Relaxed structures from a DFT study of amorphous Mo65O35; melt-quenched

They can include metastable forms, forms that only their symmetry keeps from distorting, and reference structures, such as a clean host or a free molecule. Many lattices were held, and may come from another functional. Learned potentials proposed many of the starting structures, and made any amorphous part.

A cell of the glass (91 Mo and 49 O atoms), relaxed in PBEsol with its volume free:
140
Lattice="12.2463 0 0 0 12.2463 0 0 0 12.2463" pbc="T T T"
Mo 9.795 9.887 0.038
O 6.306 10.918 0.047
Mo 10.179 0.43 0.185
Mo 6.834 4.754 0.42
Mo 9.162 7.49 0.429
O 3.395 9.953 0.436
O 8.719 3.686 0.474
O 3.766 6.397 0.5
Mo 1.366 3.997 0.627
Mo 11.47 5.899 0.802
O 8.01 9.132 0.922
O 5.443 8.429 0.99
O 1.479 8.151 1.07
Mo 7.878 11.7 1.144
Mo 0.637 0.874 1.162
Mo 10.376 2.907 1.215
Mo 11.714 8.502 1.226
Mo 7.748 1.927 1.314
Mo 4.98 2.818 1.341
Mo 4.99 10.5 1.561
Mo 1.844 10.432 1.68
Mo 3.402 5.056 1.988
Mo 3.338 0.627 2.105
O 0.216 2.924 2.08
O 10.538 4.786 2.246
Mo 10.908 10.922 2.193
O 7.04 5.099 2.258
Mo 0.93 6.802 2.589
O 8.995 2.774 2.742
Mo 4.448 8.208 2.687
Mo 9.135 8.875 2.683
O 11.747 0.5 2.807
O 6.381 2.293 2.758
Mo 2.224 2.891 2.885
Mo 5.68 0.338 3.013
Mo 9.771 0.917 2.981
Mo 10.393 6.717 3.068
O 2.652 9.139 3.107
O 0.418 10.481 3.227
O 2.996 6.71 3.294
O 5.638 6.883 3.44
Mo 1.345 0.022 3.647
Mo 11.966 4.486 3.649
Mo 7.916 11.503 3.61
O 3.644 4.131 3.787
O 8.412 7.045 3.836
Mo 6.931 5.706 4.019
Mo 11.55 8.956 4.005
Mo 4.934 2.631 4.112
O 7.801 9.543 4.078
Mo 3.531 10.66 4.106
Mo 5.765 9.705 4.215
Mo 1.986 5.187 4.414
O 1.072 3.315 4.667
O 8.591 4.669 4.737
Mo 9.37 2.791 4.776
O 6.165 4.048 4.828
Mo 3.367 0.851 4.912
Mo 2.394 7.95 4.871
O 0.141 0.811 5.24
Mo 0.042 6.874 5.403
O 0.725 8.879 5.426
Mo 10.426 0.288 5.534
Mo 7.673 0.941 5.494
Mo 9.537 7.634 5.456
Mo 9.262 10.094 5.462
O 11.172 10.604 5.566
O 5.923 8.283 5.688
Mo 10.281 5.146 5.764
O 3.85 2.701 5.899
Mo 11.707 2.732 5.902
Mo 5.643 11.651 5.919
O 6.88 5.872 6.125
Mo 7.548 3.777 6.329
O 2.16 4.679 6.5
Mo 4.218 9.143 6.544
O 2.235 0.951 6.629
Mo 2.702 6.628 6.995
Mo 7.03 9.367 7.042
Mo 4.897 1.473 7.111
Mo 5.412 6.871 7.131
Mo 0.377 0.785 7.362
Mo 1.198 8.794 7.364
O 1.001 10.934 7.368
Mo 3.07 11.407 7.363
Mo 2.374 2.824 7.453
Mo 8.202 6.515 7.502
Mo 8.308 11.69 7.5
Mo 9.684 1.608 7.609
O 5.986 3.219 7.558
Mo 0.481 4.941 7.572
O 4.277 5.349 7.622
Mo 11.085 10.945 7.633
Mo 11.103 6.891 7.919
O 11.434 8.94 7.987
Mo 9.956 4.392 8.144
Mo 9.383 8.842 8.058
O 8.364 3.125 8.176
Mo 6.989 1.614 8.433
Mo 5.118 10.999 8.689
Mo 11.901 2.851 8.802
Mo 4.543 3.716 8.932
Mo 6.203 8.145 9.069
Mo 3.366 8.83 9.052
O 8.455 5.47 9.174
O 1.406 8.828 9.319
O 7.169 11.9 9.286
Mo 1.22 6.736 9.444
Mo 3.964 6.169 9.508
Mo 4.048 1.246 9.58
O 11.486 10.947 9.617
Mo 10.74 0.491 9.667
Mo 1.51 1.062 9.76
Mo 8.266 10.128 9.819
Mo 6.493 5.428 9.892
Mo 2.053 3.89 10.003
Mo 8.655 7.237 10.094
O 5.085 9.42 10.118
O 1.747 11.387 10.236
Mo 11.74 5.142 10.32
O 2.893 7.463 10.606
O 4.509 11.793 10.562
Mo 11.099 7.791 10.661
O 7.499 3.994 10.811
O 9.41 11.543 10.817
Mo 7.945 0.781 10.923
Mo 5.905 2.75 11.043
Mo 9.191 2.735 10.977
Mo 12.11 2.183 11.254
O 10.064 6.115 11.331
Mo 6.916 9.14 11.415
Mo 0.187 11.318 11.549
O 11.855 9.4 11.615
Mo 4.08 4.639 11.678
Mo 5.673 6.777 11.896
Mo 2.798 11.665 11.886
Mo 2.911 2.157 12.045
Mo 1.757 6.474 12.065
Mo 5.381 0.548 12.165
O 11.62 3.995 12.151

A cell of the glass (91 Mo and 49 O atoms), relaxed in PBEsol with its volume free:
140
Lattice="12.2782 0 0 0 12.2782 0 0 0 12.2782" pbc="T T T"
O 0.619 10.597 0.018
Mo 1.258 7.094 0.135
Mo 11.065 9.568 0.133
Mo 4.554 2.34 0.258
O 5.269 0.328 0.387
Mo 7.348 5.63 0.383
Mo 4.682 5.15 0.485
O 5.778 6.948 0.508
O 6.215 9.819 0.498
O 11.746 3.355 0.611
O 8.145 11.832 0.626
O 9.209 8.972 0.671
Mo 9.583 6.827 0.888
Mo 4.446 10.765 0.973
Mo 7.383 8.259 1.107
Mo 11.258 1.485 1.154
O 0.321 8.497 1.217
Mo 8.453 1.44 1.308
Mo 9.787 3.912 1.322
O 3.983 8.798 1.497
O 0.44 5.828 1.649
Mo 0.316 11.75 1.718
Mo 2.415 1.796 1.831
Mo 6.756 3.524 1.771
Mo 2.108 9.157 2.068
O 4.056 5.642 2.248
O 7.838 6.593 2.159
O 11.227 10.34 2.175
Mo 5.12 0.965 2.33
O 2.073 3.706 2.299
Mo 12.245 3.899 2.609
O 10.515 7.284 2.622
O 8.473 3.133 2.685
Mo 4.123 3.642 2.786
O 5.84 11.181 2.815
O 6.374 8.606 2.915
Mo 0.237 7.52 3.04
Mo 2.623 11.484 2.961
Mo 10.241 11.807 3.136
O 8.577 0.6 3.159
O 8.972 10.172 3.445
Mo 10.066 2.131 3.51
O 5.993 3.947 3.523
Mo 4.567 9.44 3.495
Mo 3.173 6.724 3.648
Mo 0.456 1.16 3.668
O 6.404 1.213 3.969
Mo 10.563 5.748 4.033
Mo 12.217 10.311 4.095
Mo 9.607 8.248 4.249
Mo 7.098 10.106 4.23
Mo 2.011 3.535 4.42
Mo 6.555 7.226 4.385
Mo 3.166 1.352 4.508
Mo 5.183 11.914 4.633
Mo 0.979 5.882 4.724
Mo 2.14 8.827 4.696
Mo 5.351 2.582 4.897
Mo 8.105 0.715 5.136
Mo 11.617 3.439 5.141
O 7.207 5.531 5.17
Mo 11.695 8.103 5.544
Mo 9.501 10.526 5.459
Mo 1.473 11.635 5.537
Mo 11.16 0.572 5.551
Mo 3.674 5.215 5.572
O 9.905 4.533 5.707
Mo 8.919 6.423 5.78
O 3.527 11.965 5.869
Mo 4.572 7.658 5.97
O 5.295 4.066 6.188
Mo 7.309 8.676 6.233
Mo 9.192 2.588 6.311
Mo 4.569 10.135 6.378
Mo 1.193 1.82 6.477
O 2.89 8.849 6.642
Mo 11.418 5.65 6.817
Mo 1.761 7.087 6.822
Mo 6.961 11.389 6.788
Mo 6.178 5.821 6.928
Mo 3.668 3.056 7.064
Mo 11.725 10.581 7.079
Mo 1.439 4.483 7.178
Mo 4.645 0.503 7.329
Mo 9.812 8.402 7.349
O 1.403 10.728 7.307
Mo 9.569 0.08 7.615
Mo 7.138 1.646 7.719
O 8.098 5.609 7.722
O 9.753 10.367 7.681
Mo 11.283 2.463 7.797
O 2.731 1.357 7.861
O 7.26 9.749 7.993
O 3.85 11.011 8.131
O 5.188 2.256 8.2
Mo 3.939 5.875 8.237
O 10.562 4.426 8.254
Mo 12.091 7.9 8.424
Mo 5.781 8.476 8.555
O 6.143 12.228 8.556
Mo 3.188 8.721 8.717
Mo 7.995 3.903 8.784
Mo 9.754 6.244 8.849
Mo 1.509 2.511 9.042
O 8.475 7.833 8.99
Mo 1.423 11.463 9.111
Mo 5.627 3.863 9.297
Mo 6.976 6.4 9.512
Mo 7.765 11.528 9.532
Mo 11.631 0.532 9.552
Mo 8.925 1.446 9.555
Mo 12.021 4.949 9.629
Mo 10.867 10.172 9.691
O 11.97 2.722 9.833
Mo 1.651 6.873 9.767
Mo 2.624 4.308 9.973
O 5.974 10.035 10.03
Mo 4.058 10.52 10.207
O 2.944 12.177 10.227
O 9.138 3.265 10.439
Mo 4.418 6.642 10.491
Mo 1.002 9.512 10.596
O 8.888 10.272 10.564
O 5.568 2.304 10.741
Mo 11.254 7.426 10.819
O 5.97 5.122 10.957
Mo 8.872 8.211 10.951
Mo 9.373 5.124 11.064
O 1.24 5.272 11.178
Mo 5.977 8.459 11.273
Mo 7.322 3.061 11.427
O 11.334 0.761 11.552
Mo 9.712 11.958 11.637
Mo 7.028 0.688 11.656
O 3.562 3.888 11.725
Mo 3.257 8.666 11.807
Mo 2.352 11.627 12.098
O 2.724 1.322 12.228
O 3.247 6.619 12.236
Mo 11.589 5.291 12.272

A cell of the glass (91 Mo and 49 O atoms), relaxed in PBEsol with its volume free:
140
Lattice="12.2339 0 0 0 12.2339 0 0 0 12.2339" pbc="T T T"
Mo 10.385 0.611 0.033
O 5.544 10.963 0.043
O 8.951 4.813 0.053
Mo 9.336 8.291 0.144
Mo 2.671 7.974 0.357
O 7.263 8.848 0.408
Mo 12.027 7.712 0.546
O 1.535 3.771 0.612
Mo 5.388 7.997 0.603
Mo 10.742 5.576 0.771
O 2.047 11.424 0.773
O 12.2 1.298 0.94
Mo 3.149 2.455 0.907
O 4.562 4.108 0.919
O 3.079 6.106 0.862
Mo 6.153 2.745 0.985
Mo 3.899 10.36 0.979
Mo 8.972 3.048 1.228
O 1.159 9.065 1.213
O 10.784 9.196 1.346
Mo 8.021 0.501 1.647
Mo 11.953 3.407 1.551
Mo 1.235 5.602 1.632
Mo 5.974 5.618 1.61
Mo 6.703 10.397 1.648
Mo 1.67 0.795 1.91
Mo 8.509 5.701 1.959
Mo 7.605 7.984 2.259
Mo 9.422 10.441 2.297
Mo 10.718 1.154 2.468
O 5.097 11.295 2.589
Mo 3.894 6.683 2.718
Mo 4.453 1.065 2.793
O 3.019 9.672 2.76
Mo 10.281 7.966 2.868
Mo 4.391 3.863 3.045
O 2.673 4.956 2.991
Mo 1.467 8.285 3.148
Mo 7.161 1.964 3.246
Mo 4.936 9.1 3.226
Mo 11.447 5.631 3.295
O 10.675 11.563 3.403
O 2.829 12.173 3.359
O 0.424 0.894 3.563
Mo 9.647 3.578 3.625
Mo 6.98 4.426 3.778
Mo 6.504 11.612 4.125
Mo 12.19 2.799 4.2
O 0.768 9.97 4.183
Mo 8.967 0.044 4.305
Mo 8.011 9.412 4.322
Mo 2.168 1.635 4.382
Mo 1.64 6.067 4.355
Mo 6.142 7.067 4.396
O 10.28 1.801 4.468
O 10.656 7.027 4.65
Mo 2.737 10.4 4.645
Mo 8.711 6.42 4.705
Mo 4.977 2.453 4.929
O 1.622 3.689 4.851
O 11.21 4.398 4.963
O 8.575 4.466 5.086
Mo 11.072 10.417 5.097
O 4.694 11.415 5.149
O 6.85 2.791 5.22
Mo 4.681 5.205 5.254
Mo 3.416 7.765 5.27
O 2.154 12.099 5.633
Mo 5.484 9.58 5.773
O 7.637 0.134 5.866
O 3.414 2.061 5.993
O 2.913 5.81 5.994
Mo 0.715 8.77 5.978
Mo 10.038 8.407 6.081
Mo 11.766 6.089 6.158
Mo 6.979 4.983 6.296
O 11.733 11.991 6.335
Mo 7.493 7.848 6.741
Mo 8.195 10.593 6.653
Mo 1.819 3.127 6.76
Mo 0.021 1.739 6.917
Mo 3.742 11.771 6.893
O 0.785 4.84 7.332
Mo 1.672 6.789 7.259
Mo 1.224 11.419 7.307
O 5.167 5.072 7.414
Mo 5.186 7.107 7.361
Mo 3.324 9.322 7.373
O 5.281 0.628 7.474
O 8.557 4.368 7.512
Mo 9.242 6.211 7.726
Mo 10.945 10.45 7.671
O 11.156 3.092 7.852
Mo 7.107 0.639 8.238
Mo 11.384 7.67 8.238
Mo 6.204 9.617 8.331
O 6.723 2.69 8.407
O 2.71 3.192 8.512
Mo 1.083 9.255 8.74
Mo 1.933 1.225 8.864
Mo 8.916 8.614 8.926
O 8.85 1.632 9.009
Mo 11.784 4.825 8.965
O 2.539 6.62 9.12
Mo 8.635 11.169 9.135
O 10.552 12.023 9.065
Mo 4.12 5.428 9.165
Mo 4.603 0.384 9.345
Mo 10.94 1.784 9.304
Mo 8.279 3.594 9.32
O 7.306 5.341 9.559
Mo 6.536 7.207 9.623
Mo 2.957 10.78 9.583
O 9.886 4.875 9.708
Mo 3.945 8.064 9.87
Mo 0.204 11.818 9.89
Mo 6.018 2.362 10.28
Mo 1.059 7.238 10.283
O 5.187 4.21 10.384
O 5.735 9.02 10.364
Mo 6.304 11.132 10.395
Mo 3.36 2.652 10.462
Mo 10.532 6.663 10.549
Mo 11.248 9.298 10.494
O 8.544 7.436 10.605
O 2.764 4.739 10.741
O 9.31 9.771 10.811
Mo 8.206 1.395 11.031
Mo 10.358 3.448 11.188
Mo 0.646 4.935 11.208
Mo 0.409 2.143 11.293
Mo 2.599 0.424 11.425
O 3.232 9.605 11.354
Mo 7.178 4.496 11.456
O 6.284 6.477 11.65
Mo 1.153 10.086 11.571
O 11.518 11.069 11.639
Mo 4.391 5.662 11.666
Mo 8.446 11.173 11.956
Mo 5.175 0.755 12.126
